Relaxed crystal structures

PtS2 (P-3m1), relaxed in optB86b-vdW:
{"group": "P-3m1", "cell": {"a": 3.584, "c": 4.924}, "sites": [["Pt", "1a", 0, 0, 0], ["S", "2d", "1/3", "2/3", 0.2481]]}

PdS2 (P-3m1), relaxed in optB86b-vdW:
{"group": "P-3m1", "cell": {"a": 3.586, "c": 4.634}, "sites": [["Pd", "1a", 0, 0, 0], ["S", "2d", "1/3", "2/3", 0.2654]]}

In2Se (P-3m1), relaxed in optB86b-vdW:
{"group": "P-3m1", "cell": {"a": 4.178, "c": 5.504}, "sites": [["Se", "1a", 0, 0, 0], ["In", "2d", "1/3", "2/3", 0.3098]]}

GeSe2 (P-3m1), relaxed in optB86b-vdW:
{"group": "P-3m1", "cell": {"a": 3.62, "c": 6.068}, "sites": [["Ge", "1a", 0, 0, 0], ["Se", "2d", "1/3", "2/3", 0.251]]}
